Relaxed structures from a DFT study of interstitial H near the interface of Si3N4 on the polar faces of GaN

They can include metastable forms and reference structures, such as a clean host or a free molecule. Learned potentials proposed many of the starting structures, and made any amorphous part.

A periodic cell (Ga75H22N146Si50, charge +1), relaxed in r2SCAN:
293
Lattice="11.4786 0 0 -0.4415 11.4701 0 -0.2932 -0.2245 23.9293" pbc="T T T"
H 7.248 10.308 0.021
N 10.163 1.235 0.441
N 0.036 6.638 0.538
N 9.185 4.408 0.682
N 1.694 0.432 0.841
N 7.002 1.97 0.803
N 3.848 2.715 0.832
N 0.768 3.573 0.836
N 6.135 4.985 0.76
N 2.173 8.863 0.824
N 10.542 9.641 0.778
N 4.309 11.096 0.78
N 3.066 5.793 0.857
N 8.307 7.36 0.923
N 5.271 8.086 0.887
N 7.423 10.409 1.01
Ga 8.748 2.503 1.24
Ga 0.406 1.675 1.332
Ga 1.786 7.038 1.349
Ga 10.135 7.847 1.335
Ga 9.235 10.977 1.306
Ga 6.533 0.277 1.44
Ga 3.382 0.903 1.443
Ga 5.699 3.177 1.397
Ga 2.603 4.096 1.423
Ga 10.948 4.893 1.391
Ga 7.848 5.565 1.449
Ga 4.763 6.271 1.399
Ga 0.845 10.183 1.375
Ga 3.923 9.343 1.483
Ga 7.003 8.62 1.551
N 0.365 1.746 3.326
N 8.808 2.51 3.274
N 10.971 4.846 3.321
N 1.696 7.095 3.343
N 10.106 7.854 3.304
N 9.226 10.943 3.295
N 6.538 0.201 3.398
N 3.479 0.948 3.401
N 5.662 3.262 3.365
N 2.604 4.013 3.381
N 7.878 5.554 3.376
N 4.821 6.322 3.378
N 3.914 9.367 3.406
N 0.818 10.125 3.357
N 7.005 8.617 3.458
Ga 0.838 3.535 3.846
Ga 7.021 1.998 3.95
Ga 1.689 0.449 3.971
Ga 10.098 1.235 3.978
Ga 3.914 2.728 4.007
Ga 9.21 4.278 3.969
Ga 6.104 5.032 4.009
Ga 3.032 5.82 3.958
Ga -0.05 6.617 4
Ga 8.352 7.341 4.009
Ga 5.234 8.088 4.048
Ga 2.128 8.866 4.01
Ga 10.534 9.651 3.968
Ga 7.459 10.431 3.998
Ga 4.352 11.157 4.048
H 11.237 3.102 5.628
N 7.011 1.989 5.928
N 0.677 3.49 5.892
N 9.222 4.283 5.934
N 2.995 5.783 5.935
N 10.529 9.659 5.932
N 1.71 0.427 5.956
N 10.115 1.236 5.964
N 3.882 2.732 5.966
N 6.104 5.028 5.954
N -0.068 6.62 5.954
N 8.34 7.345 5.953
N 5.221 8.088 5.985
N 2.14 8.866 5.962
N 7.454 10.414 5.953
N 4.351 11.156 5.994
Ga 6.564 0.207 6.601
Ga 3.461 0.946 6.629
Ga 8.758 2.496 6.6
Ga 5.676 3.24 6.59
Ga 2.639 4.028 6.621
Ga 10.925 4.907 6.647
Ga 7.868 5.558 6.562
Ga 4.779 6.298 6.596
Ga 1.712 7.092 6.598
Ga 10.088 7.903 6.605
Ga 6.998 8.623 6.576
Ga 3.9 9.369 6.613
Ga 0.817 10.118 6.625
Ga 9.206 10.907 6.612
Ga 0.406 1.571 6.724
N 8.756 2.497 8.544
N 5.656 3.233 8.537
N 2.554 4.007 8.542
N 7.872 5.563 8.497
N 4.777 6.281 8.539
N 1.712 7.086 8.534
N 6.991 8.624 8.517
N 3.89 9.354 8.549
N 6.546 0.193 8.559
N 3.442 0.959 8.578
N 0.389 1.711 8.635
N 10.986 4.799 8.56
N 10.104 7.907 8.551
N 0.815 10.142 8.594
N 9.211 10.909 8.57
Ga 9.189 4.301 9.145
Ga 8.328 7.353 9.126
Ga 5.23 8.078 9.143
Ga 10.066 1.219 9.222
Ga 6.984 1.976 9.196
Ga 3.894 2.738 9.226
Ga 6.12 5.014 9.161
Ga 3.005 5.801 9.205
Ga -0.057 6.617 9.162
Ga 2.136 8.855 9.233
Ga 7.439 10.393 9.195
Ga 4.321 11.134 9.185
Ga 1.72 0.419 9.32
Ga 0.82 3.512 9.261
Ga 10.541 9.681 9.298
N 8.342 7.373 11.036
N 10.057 1.239 11.149
N 9.193 4.338 11.059
N 6.137 4.98 11.107
N 3 5.793 11.141
N -0.062 6.634 11.069
N 5.242 8.041 11.075
N 4.274 11.09 11.116
N 6.988 1.959 11.156
N 3.889 2.753 11.17
N 0.822 3.524 11.241
N 2.145 8.827 11.183
N 7.427 10.391 11.158
N 1.715 0.419 11.28
N 10.551 9.741 11.322
Ga 6.474 0.153 11.722
Ga 8.766 2.563 11.711
Ga 10.955 4.867 11.668
Ga 7.864 5.622 11.726
Ga 4.793 6.247 11.709
Ga 10.086 7.896 11.742
Ga 6.995 8.583 11.707
Ga 5.662 3.214 11.784
Ga 1.675 7.046 11.827
Ga 3.932 9.278 11.761
Ga 3.488 0.958 11.879
Ga 0.346 1.705 11.865
Ga 2.6 4.047 11.935
Ga 9.121 10.995 11.89
Ga 0.927 10.093 12.029
H 0.208 1.517 13.4
H 3.738 1.111 13.45
N 6.105 -0.005 13.551
N 8.944 2.947 13.556
N 10.792 5.195 13.592
N 8.08 5.772 13.637
N 5.011 6.097 13.6
N 9.997 7.816 13.634
N 6.984 8.277 13.593
N 1.403 7.119 13.743
N 4.06 8.677 13.744
N 2.952 4.269 13.8
N 9.03 -0.017 13.934
N 5.581 3.127 13.865
H -0.017 4.53 14.015
N 1.566 9.806 13.96
H 6.553 3.379 14.084
Si 9.148 4.569 14.091
H 4.264 9.612 14.131
Si 8.4 7.416 14.155
Si 5.496 7.604 14.198
Si -0.217 6.832 14.272
Si 4.558 4.643 14.36
H 0.449 2.653 14.458
Si 2.385 8.328 14.487
H 9.328 10.957 14.489
Si 5.609 1.324 14.588
Si 6.963 11.163 14.621
Si 8.839 1.708 14.717
N 0.552 3.396 15.153
N 7.263 1.363 15.285
Si 2.177 3.898 15.272
Si 0.896 10.592 15.255
N 1.523 0.799 15.504
N 10.671 10.638 15.678
N 3.372 2.731 15.848
N 9.204 4.321 15.756
N 4.66 0.451 15.905
N 10.101 1.83 15.911
N 5.695 7.639 15.907
N 8.47 7.852 15.859
N 6.591 10.163 15.928
N -0.385 6.783 16.018
N 4.713 4.825 16.088
Si 10.616 3.454 16.179
N 2.806 8.034 16.172
Si -0.099 0.798 16.284
Si 3.023 1.169 16.28
H 9.043 5.109 16.37
N 1.957 5.249 16.398
Si 7.04 8.578 16.446
Si 9.807 7.578 16.901
Si 4.378 7.919 16.904
N 1.291 10.021 16.895
Si 5.274 10.855 16.921
Si 4.542 3.333 16.983
H 6.431 2.056 17.069
Si 3.451 5.386 17.204
Si 0.505 5.746 17.156
Si -0.362 10.189 17.299
N 4.251 9.569 17.532
N 11.079 4.202 17.617
Si 2.513 9.162 17.605
N 5.7 2.352 17.721
H 6.813 6.037 17.841
N 2.595 1.343 17.928
N 10.306 8.908 17.943
N -0.14 0.308 18.004
N 9.4 6.427 18.09
N 4.067 6.69 18.103
N 6.86 0.11 18.173
N 3.5 3.993 18.199
N 7.089 8.757 18.156
H 2.05 0.602 18.341
N 0.609 6.741 18.59
H 8.747 2.132 18.652
Si 7.93 5.983 18.797
Si 2.673 2.723 18.935
Si 7.377 10.351 18.882
N 9.646 2.197 19.123
Si 10.066 3.878 19.055
Si 5.922 1.264 19.151
N 8.359 4.417 19.337
N 2.112 8.844 19.338
Si 10.365 0.676 19.417
Si 10.57 6.505 19.374
N 8.983 10.663 19.507
Si 10.115 9.289 19.646
Si 6.506 8.116 19.721
Si 4.281 6.269 19.826
Si 1.611 7.262 19.941
N 4.982 -0.074 19.953
N 1.299 3.02 19.965
N 3.81 2.295 20.126
N 10.932 4.971 20.08
N 5.433 4.895 20.169
N 2.569 5.852 20.274
N 7.502 6.853 20.252
N 9.904 7.764 20.321
N 4.898 7.915 20.276
N 6.644 9.746 20.32
N 6.403 2.464 20.37
Si 7.118 4.028 20.434
N 2.146 0.312 20.51
Si 1.131 4.648 20.61
N -0.024 9.881 20.602
Si 1.721 10.057 20.586
Si 3.78 0.733 20.793
Si 4.899 3.361 20.752
Si 4.785 9.727 20.804
N 10.992 0.931 21.136
Si 1.134 1.591 21.052
H -0.384 10.694 21.118
Si 8.697 7.368 21.471
H 0.17 8.231 21.521
N 0.711 7.366 21.564
N 3.142 9.869 21.681
Si 7.265 10.088 21.917
N 8.367 0.281 22.146
N 7.367 4.296 22.174
N 0.78 4.827 22.323
N 8.211 8.741 22.328
N 4.521 3.634 22.413
N 9.55 6.023 22.365
N 5.536 10.139 22.409
H 7.562 0.826 22.479
N 4.083 0.933 22.472
Si 9.806 1.257 22.486
N 1.677 2.295 22.54
N 10.124 3.031 22.521
H 5.499 6.123 22.563
Si -0.159 6.237 22.639
Si 8.972 4.395 22.829
Si 5.79 4.723 22.934
Si 3.435 2.401 23.036
Si 0.384 3.35 23.036
Si 4.056 10.822 22.955
H 1.939 8.639 23.73
H 10.176 9.4 23.685
H 7.958 7.294 23.841
H 5.018 7.92 23.796

A periodic cell (Ga75H22N146Si50, charge -1), relaxed in r2SCAN:
293
Lattice="11.4786 0 0 -0.4415 11.4701 0 -0.2932 -0.2245 23.9293" pbc="T T T"
H 7.282 10.283 0.032
N 10.164 1.231 0.453
N 0.03 6.635 0.522
N 9.156 4.395 0.662
N 1.679 0.45 0.848
N 6.992 1.956 0.786
N 3.85 2.704 0.823
N 0.76 3.572 0.821
N 6.123 4.979 0.765
N 3.058 5.781 0.812
N 2.173 8.886 0.798
N 10.542 9.63 0.805
N 4.304 11.092 0.781
N 8.318 7.354 0.943
N 5.268 8.072 0.911
N 7.427 10.397 1.023
Ga 8.733 2.494 1.258
Ga 1.795 7.05 1.325
Ga 9.243 10.971 1.342
Ga 0.407 1.703 1.396
Ga 5.695 3.165 1.412
Ga 2.595 4.091 1.44
Ga 10.927 4.873 1.387
Ga 4.73 6.255 1.445
Ga 10.153 7.831 1.395
Ga 0.845 10.196 1.397
Ga 6.534 0.267 1.451
Ga 3.371 0.905 1.464
Ga 7.839 5.559 1.466
Ga 3.918 9.338 1.497
Ga 7.004 8.605 1.578
N 8.788 2.488 3.272
N 2.633 3.95 3.344
N 10.872 4.82 3.264
N 1.713 7.175 3.27
N 10.137 7.824 3.346
N 9.232 10.94 3.316
N 6.54 0.191 3.405
N 3.483 0.934 3.411
N 0.367 1.796 3.365
N 5.674 3.251 3.371
N 7.845 5.553 3.385
N 4.77 6.304 3.406
N 3.925 9.371 3.414
N 0.813 10.156 3.37
N 7.006 8.604 3.479
Ga 1.674 0.484 3.997
Ga 10.114 1.252 3.999
Ga 7.019 1.988 3.966
Ga 3.918 2.722 4.016
Ga 0.831 3.641 4.035
Ga 9.184 4.264 3.966
Ga 6.074 5.035 4.024
Ga 2.909 5.781 4.02
Ga 0.04 6.512 4.05
Ga 8.374 7.327 4.024
Ga 2.125 8.886 4.006
Ga 10.543 9.629 3.987
Ga 7.464 10.422 4.012
Ga 5.22 8.064 4.06
Ga 4.352 11.152 4.06
H 1.221 5.305 4.663
N 7.009 1.987 5.941
N 9.222 4.276 5.931
N 1.69 0.449 5.975
N 10.089 1.222 5.968
N 3.903 2.744 5.979
N 0.803 3.464 6.019
N 6.124 5.031 5.972
N 3.062 5.816 6.006
N -0.103 6.621 6.03
N 8.335 7.349 5.971
N 5.229 8.1 6
N 2.129 8.87 5.968
N 10.525 9.658 5.952
N 7.453 10.416 5.968
N 4.344 11.16 6.008
Ga 6.56 0.21 6.602
Ga 3.445 0.969 6.621
Ga 0.377 1.711 6.647
Ga 8.769 2.499 6.586
Ga 5.672 3.246 6.592
Ga 2.571 4.028 6.605
Ga 10.995 4.794 6.594
Ga 7.894 5.552 6.562
Ga 4.803 6.304 6.617
Ga 1.707 7.076 6.599
Ga 10.086 7.897 6.623
Ga 7 8.627 6.577
Ga 3.89 9.367 6.61
Ga 0.812 10.144 6.621
Ga 9.213 10.917 6.612
N 8.759 2.499 8.547
N 7.883 5.567 8.508
N 6.994 8.63 8.528
N 6.547 0.195 8.569
N 3.445 0.968 8.585
N 0.387 1.716 8.629
N 5.668 3.238 8.551
N 2.58 4.018 8.576
N 10.992 4.791 8.56
N 4.799 6.293 8.571
N 1.718 7.092 8.552
N 10.099 7.917 8.581
N 3.89 9.358 8.558
N 0.817 10.149 8.604
N 9.212 10.913 8.581
Ga 9.207 4.303 9.132
Ga -0.058 6.606 9.137
Ga 8.329 7.356 9.129
Ga 5.234 8.087 9.147
Ga 10.083 1.228 9.205
Ga 6.994 1.981 9.188
Ga 3.898 2.752 9.219
Ga 0.833 3.512 9.242
Ga 6.134 5.018 9.161
Ga 3.016 5.802 9.198
Ga 2.133 8.859 9.227
Ga 7.444 10.397 9.189
Ga 4.317 11.142 9.174
Ga 1.709 0.44 9.295
Ga 10.544 9.686 9.292
N 8.34 7.377 11.047
N 10.06 1.243 11.149
N 9.195 4.34 11.061
N 6.142 4.985 11.116
N -0.062 6.637 11.065
N 5.244 8.051 11.087
N 4.276 11.094 11.116
N 6.992 1.959 11.162
N 3.897 2.758 11.181
N 0.826 3.527 11.25
N 3.004 5.803 11.151
N 2.144 8.835 11.19
N 7.431 10.393 11.162
N 1.723 0.43 11.289
N 10.555 9.747 11.332
Ga 6.478 0.153 11.713
Ga 8.771 2.565 11.702
Ga 10.959 4.868 11.652
Ga 7.869 5.623 11.721
Ga 4.796 6.252 11.704
Ga 10.09 7.899 11.733
Ga 6.996 8.588 11.709
Ga 5.67 3.22 11.778
Ga 1.673 7.05 11.817
Ga 3.93 9.284 11.755
Ga 3.498 0.967 11.864
Ga 0.348 1.714 11.86
Ga 2.6 4.054 11.923
Ga 9.126 11 11.873
Ga 0.928 10.104 12.018
H 0.196 1.52 13.398
N 6.097 -0.029 13.543
H 3.828 1.136 13.458
N 8.938 2.947 13.557
N 10.787 5.197 13.59
N 8.077 5.773 13.64
N 5.007 6.098 13.604
N 9.993 7.818 13.634
N 6.979 8.279 13.6
N 1.398 7.121 13.744
N 2.946 4.268 13.8
N 4.054 8.674 13.751
N 9.017 -0.013 13.94
N 5.574 3.132 13.864
H -0.02 4.532 14.005
N 1.565 9.808 13.967
H 6.545 3.374 14.095
Si 9.145 4.569 14.085
H 4.26 9.612 14.131
Si 8.397 7.416 14.152
Si 5.491 7.604 14.197
Si -0.223 6.833 14.266
H 0.437 2.652 14.447
Si 4.552 4.642 14.353
Si 2.38 8.328 14.485
H 9.315 10.96 14.488
Si 5.564 1.308 14.552
Si 6.949 11.165 14.619
Si 8.819 1.707 14.713
N 0.544 3.387 15.152
N 7.235 1.363 15.268
Si 2.168 3.894 15.265
Si 0.887 10.586 15.258
N 1.509 0.794 15.505
N 10.662 10.631 15.683
N 3.358 2.722 15.844
N 9.196 4.321 15.752
N 4.641 0.436 15.9
N 10.084 1.825 15.911
N 5.689 7.637 15.909
N 8.465 7.853 15.86
N 6.581 10.162 15.928
N -0.393 6.781 16.016
N 4.702 4.819 16.085
Si 10.605 3.448 16.172
N 2.797 8.03 16.173
Si -0.115 0.794 16.283
Si 3.01 1.161 16.278
H 9.045 5.112 16.364
N 1.946 5.243 16.396
Si 7.032 8.578 16.444
Si 9.801 7.577 16.9
Si 4.369 7.914 16.903
N 1.283 10.019 16.901
Si 5.263 10.852 16.918
Si 4.529 3.326 16.975
H 6.409 2.04 17.05
Si 3.442 5.38 17.201
Si 0.494 5.741 17.153
Si -0.369 10.189 17.305
N 4.243 9.563 17.532
N 11.068 4.197 17.611
Si 2.505 9.155 17.605
N 5.686 2.342 17.709
H 6.809 6.035 17.83
N 2.584 1.337 17.924
N 10.297 8.906 17.944
N -0.152 0.308 18.006
N 9.392 6.424 18.088
N 4.059 6.683 18.099
N 6.85 0.108 18.171
N 3.488 3.985 18.191
N 7.081 8.757 18.155
H 2.043 0.596 18.342
N 0.599 6.736 18.586
H 8.73 2.125 18.665
Si 7.921 5.979 18.792
Si 2.664 2.716 18.933
Si 7.366 10.349 18.883
Si 10.053 3.874 19.049
Si 5.905 1.262 19.147
N 9.637 2.193 19.12
N 8.347 4.413 19.328
N 2.102 8.836 19.336
Si 10.357 0.675 19.427
Si 10.561 6.501 19.375
N 8.973 10.662 19.506
Si 10.103 9.285 19.649
Si 6.497 8.114 19.722
Si 4.272 6.262 19.824
N 4.971 -0.081 19.944
Si 1.599 7.253 19.942
N 1.29 3.013 19.957
N 3.809 2.285 20.112
N 10.921 4.964 20.069
N 5.42 4.888 20.152
N 7.491 6.846 20.244
N 2.561 5.845 20.266
N 9.889 7.759 20.318
N 4.889 7.911 20.27
N 6.636 9.743 20.319
N 6.394 2.462 20.358
Si 7.106 4.027 20.431
N 2.137 0.306 20.502
Si 1.116 4.638 20.61
N -0.033 9.877 20.599
Si 1.714 10.051 20.585
Si 3.771 0.725 20.791
Si 4.889 3.356 20.75
Si 4.775 9.725 20.806
N 10.985 0.921 21.137
Si 1.125 1.585 21.054
H -0.391 10.693 21.113
Si 8.686 7.355 21.474
H 0.161 8.22 21.516
N 0.697 7.353 21.55
N 3.133 9.866 21.675
Si 7.254 10.083 21.923
N 8.362 0.27 22.158
N 7.349 4.293 22.162
N 0.763 4.818 22.311
N 9.537 6.009 22.35
N 8.196 8.732 22.318
N 4.512 3.628 22.404
N 5.524 10.136 22.403
H 7.568 0.803 22.537
N 4.077 0.927 22.462
Si 9.802 1.247 22.518
N 1.676 2.292 22.527
N 10.114 3.021 22.511
H 5.487 6.11 22.555
Si -0.172 6.228 22.649
Si 8.954 4.38 22.829
Si 5.776 4.715 22.949
Si 3.43 2.393 23.042
Si 0.377 3.341 23.039
Si 4.05 10.821 22.966
H 1.947 8.697 23.707
H 10.176 9.379 23.714
H 5.012 7.888 23.821
H 7.983 7.288 23.863

A periodic cell (Ga75H22N146Si50, charge -1), relaxed in r2SCAN:
293
Lattice="11.4786 0 0 -0.4415 11.4701 0 -0.2932 -0.2245 23.9293" pbc="T T T"
H 7.327 10.268 0.03
N 10.166 1.22 0.421
N 0.042 6.645 0.522
N 6.963 1.946 0.736
N 9.181 4.395 0.666
N 1.713 0.399 0.772
N 3.828 2.705 0.845
N 0.759 3.557 0.821
N 6.142 4.967 0.778
N 2.182 8.84 0.834
N 10.543 9.636 0.797
N 4.308 11.074 0.781
N 3.062 5.753 0.879
N 8.314 7.335 0.944
N 5.277 8.061 0.907
N 7.439 10.392 1.024
Ga 8.709 2.484 1.224
Ga 0.43 1.648 1.322
Ga 6.538 0.26 1.435
Ga 5.687 3.152 1.413
Ga 10.952 4.884 1.391
Ga 4.756 6.242 1.435
Ga 1.792 7.016 1.372
Ga 10.142 7.841 1.363
Ga 0.856 10.172 1.385
Ga 9.25 10.982 1.359
Ga 3.373 0.885 1.455
Ga 2.563 4.069 1.498
Ga 7.864 5.534 1.498
Ga 3.928 9.323 1.499
Ga 7.013 8.601 1.576
N 8.723 2.475 3.19
N 0.42 1.671 3.261
N 10.986 4.916 3.269
N 10.108 7.872 3.321
N 9.237 10.973 3.326
N 6.537 0.178 3.392
N 3.49 0.933 3.403
N 5.637 3.251 3.371
N 2.525 3.983 3.435
N 7.908 5.515 3.411
N 4.822 6.299 3.401
N 1.715 7.092 3.356
N 3.924 9.353 3.418
N 0.832 10.105 3.359
N 7.017 8.604 3.478
Ga 7.002 1.984 3.945
Ga 1.699 0.431 3.979
Ga 10.126 1.344 4.009
Ga 3.878 2.733 4.03
Ga 0.691 3.471 4.029
Ga 9.306 4.18 4.018
Ga 6.127 5.014 4.027
Ga 3.018 5.78 3.992
Ga -0.042 6.622 4.003
Ga 8.366 7.31 4.026
Ga 2.136 8.854 4.025
Ga 10.534 9.67 3.982
Ga 7.48 10.432 4.009
Ga 5.241 8.07 4.063
Ga 4.357 11.148 4.054
H 10.536 3.037 4.637
N 7.022 1.985 5.928
N 10.539 9.638 5.947
N 1.694 0.455 5.962
N 10.095 1.185 6.006
N 3.919 2.738 5.987
N 0.864 3.518 6.019
N 9.183 4.311 6.003
N 6.111 5.033 5.975
N 3.031 5.807 5.96
N -0.06 6.575 5.962
N 8.345 7.351 5.972
N 5.232 8.094 6
N 2.137 8.873 5.978
N 7.457 10.411 5.966
N 4.351 11.158 6.003
Ga 6.571 0.211 6.596
Ga 3.451 0.965 6.62
Ga 0.383 1.736 6.629
Ga 8.783 2.496 6.59
Ga 5.689 3.239 6.591
Ga 2.604 4.024 6.621
Ga 10.984 4.773 6.595
Ga 7.872 5.568 6.587
Ga 4.786 6.3 6.602
Ga 1.714 7.079 6.593
Ga 10.111 7.868 6.6
Ga 7.008 8.627 6.577
Ga 3.901 9.37 6.613
Ga 0.814 10.152 6.621
Ga 9.221 10.895 6.623
N 7.874 5.576 8.531
N 1.721 7.088 8.543
N 6.999 8.629 8.528
N 6.553 0.195 8.566
N 3.452 0.967 8.584
N 0.398 1.724 8.616
N 8.764 2.495 8.555
N 5.676 3.236 8.552
N 2.596 4.021 8.587
N 10.999 4.791 8.561
N 4.792 6.291 8.556
N 10.115 7.902 8.559
N 3.897 9.357 8.558
N 0.824 10.149 8.601
N 9.219 10.899 8.592
Ga 9.207 4.304 9.126
Ga -0.049 6.599 9.142
Ga 8.339 7.36 9.129
Ga 5.24 8.083 9.142
Ga 10.093 1.224 9.196
Ga 7.001 1.979 9.192
Ga 3.909 2.749 9.223
Ga 0.843 3.514 9.241
Ga 6.128 5.018 9.165
Ga 3.019 5.804 9.207
Ga 2.139 8.858 9.222
Ga 7.447 10.396 9.192
Ga 4.325 11.142 9.174
Ga 1.714 0.443 9.289
Ga 10.553 9.675 9.287
N 8.35 7.382 11.047
N 10.07 1.242 11.143
N 9.201 4.341 11.059
N 6.143 4.985 11.119
N -0.055 6.637 11.067
N 5.25 8.047 11.083
N 4.282 11.094 11.116
N 6.997 1.959 11.166
N 3.904 2.756 11.184
N 0.833 3.527 11.249
N 3.009 5.805 11.156
N 2.15 8.833 11.185
N 7.433 10.393 11.165
N 1.728 0.43 11.283
N 10.563 9.743 11.328
Ga 6.482 0.154 11.717
Ga 8.779 2.564 11.698
Ga 10.964 4.867 11.652
Ga 7.875 5.624 11.715
Ga 4.801 6.253 11.71
Ga 10.097 7.899 11.737
Ga 7.002 8.588 11.708
Ga 5.675 3.219 11.781
Ga 1.679 7.052 11.821
Ga 3.936 9.282 11.75
Ga 3.502 0.965 11.865
Ga 0.355 1.713 11.858
Ga 2.607 4.053 11.925
Ga 9.133 10.999 11.866
Ga 0.934 10.104 12.013
H 0.206 1.522 13.397
N 6.101 -0.025 13.548
H 3.817 1.129 13.457
N 8.946 2.948 13.554
N 10.794 5.199 13.589
N 8.082 5.774 13.636
N 5.012 6.099 13.608
N 9.998 7.819 13.636
N 6.984 8.279 13.599
N 1.403 7.124 13.746
N 4.06 8.676 13.748
N 2.951 4.27 13.802
N 9.023 -0.011 13.939
N 5.579 3.132 13.869
H -0.014 4.534 14.004
N 1.572 9.812 13.965
H 6.55 3.377 14.098
Si 9.15 4.57 14.082
H 4.266 9.615 14.126
Si 8.401 7.416 14.152
Si 5.496 7.606 14.198
Si -0.218 6.834 14.268
H 0.443 2.655 14.449
Si 4.557 4.643 14.357
Si 2.386 8.332 14.485
H 9.322 10.962 14.485
Si 5.577 1.313 14.56
Si 6.956 11.167 14.62
Si 8.827 1.708 14.71
N 0.549 3.391 15.153
N 7.244 1.366 15.271
Si 2.173 3.897 15.268
Si 0.894 10.591 15.255
N 1.517 0.799 15.505
N 9.201 4.323 15.75
N 10.669 10.635 15.679
N 3.364 2.727 15.848
N 4.649 0.442 15.903
N 10.091 1.829 15.909
N 5.693 7.641 15.91
N 8.469 7.853 15.859
N 6.588 10.166 15.93
N -0.388 6.782 16.017
N 4.708 4.822 16.089
Si 10.61 3.452 16.173
N 2.804 8.034 16.174
Si -0.107 0.797 16.281
Si 3.017 1.166 16.281
H 9.046 5.114 16.361
N 1.951 5.246 16.398
Si 7.038 8.58 16.445
Si 9.805 7.578 16.901
Si 4.375 7.918 16.905
N 1.289 10.022 16.898
Si 5.269 10.856 16.92
Si 4.536 3.33 16.98
H 6.416 2.045 17.058
Si 3.447 5.383 17.204
Si 0.498 5.743 17.154
Si -0.364 10.192 17.302
N 4.248 9.568 17.533
N 11.071 4.201 17.612
Si 2.51 9.159 17.605
N 5.692 2.348 17.716
H 6.811 6.039 17.837
N 2.592 1.342 17.928
N 10.303 8.909 17.941
N -0.146 0.31 18.003
N 9.396 6.428 18.09
N 4.064 6.687 18.102
N 6.852 0.112 18.173
N 3.494 3.99 18.196
N 7.085 8.758 18.156
H 2.054 0.599 18.347
N 0.603 6.74 18.587
H 8.733 2.13 18.66
Si 7.925 5.983 18.797
Si 2.67 2.721 18.938
Si 7.369 10.352 18.883
N 9.64 2.197 19.114
Si 10.057 3.878 19.051
Si 5.909 1.267 19.153
N 8.35 4.416 19.334
N 2.106 8.841 19.334
Si 10.36 0.678 19.421
Si 10.565 6.505 19.376
N 8.977 10.665 19.5
Si 10.107 9.289 19.646
Si 6.5 8.117 19.724
Si 4.276 6.265 19.828
Si 1.605 7.259 19.941
N 4.973 -0.072 19.95
N 1.292 3.018 19.957
N 3.81 2.292 20.124
N 10.925 4.968 20.071
N 5.423 4.891 20.164
N 7.496 6.852 20.249
N 2.564 5.85 20.267
N 9.894 7.765 20.317
N 4.892 7.913 20.273
N 6.636 9.747 20.317
N 6.397 2.466 20.366
Si 7.111 4.031 20.438
N 2.14 0.311 20.503
Si 1.12 4.644 20.611
N -0.03 9.882 20.595
Si 1.716 10.056 20.584
Si 3.773 0.732 20.801
Si 4.893 3.359 20.764
Si 4.776 9.73 20.806
N 10.987 0.925 21.129
Si 1.127 1.589 21.052
H -0.388 10.697 21.11
N 0.705 7.362 21.549
Si 8.692 7.366 21.476
H 0.168 8.228 21.513
N 3.134 9.869 21.674
Si 7.252 10.093 21.919
N 8.353 0.283 22.135
N 7.361 4.296 22.17
N 0.772 4.827 22.315
N 8.2 8.744 22.316
N 4.517 3.627 22.421
N 9.546 6.021 22.355
N 5.523 10.139 22.401
H 7.557 0.819 22.504
N 4.073 0.93 22.475
Si 9.799 1.249 22.503
N 1.676 2.299 22.527
N 10.12 3.027 22.502
H 5.494 6.103 22.574
Si -0.161 6.239 22.649
Si 8.968 4.388 22.833
Si 0.379 3.348 23.037
Si 5.791 4.708 22.962
Si 4.047 10.819 22.966
Si 3.424 2.397 23.057
H 1.947 8.618 23.742
H 10.172 9.407 23.706
H 5.025 7.887 23.817
H 7.963 7.24 23.861
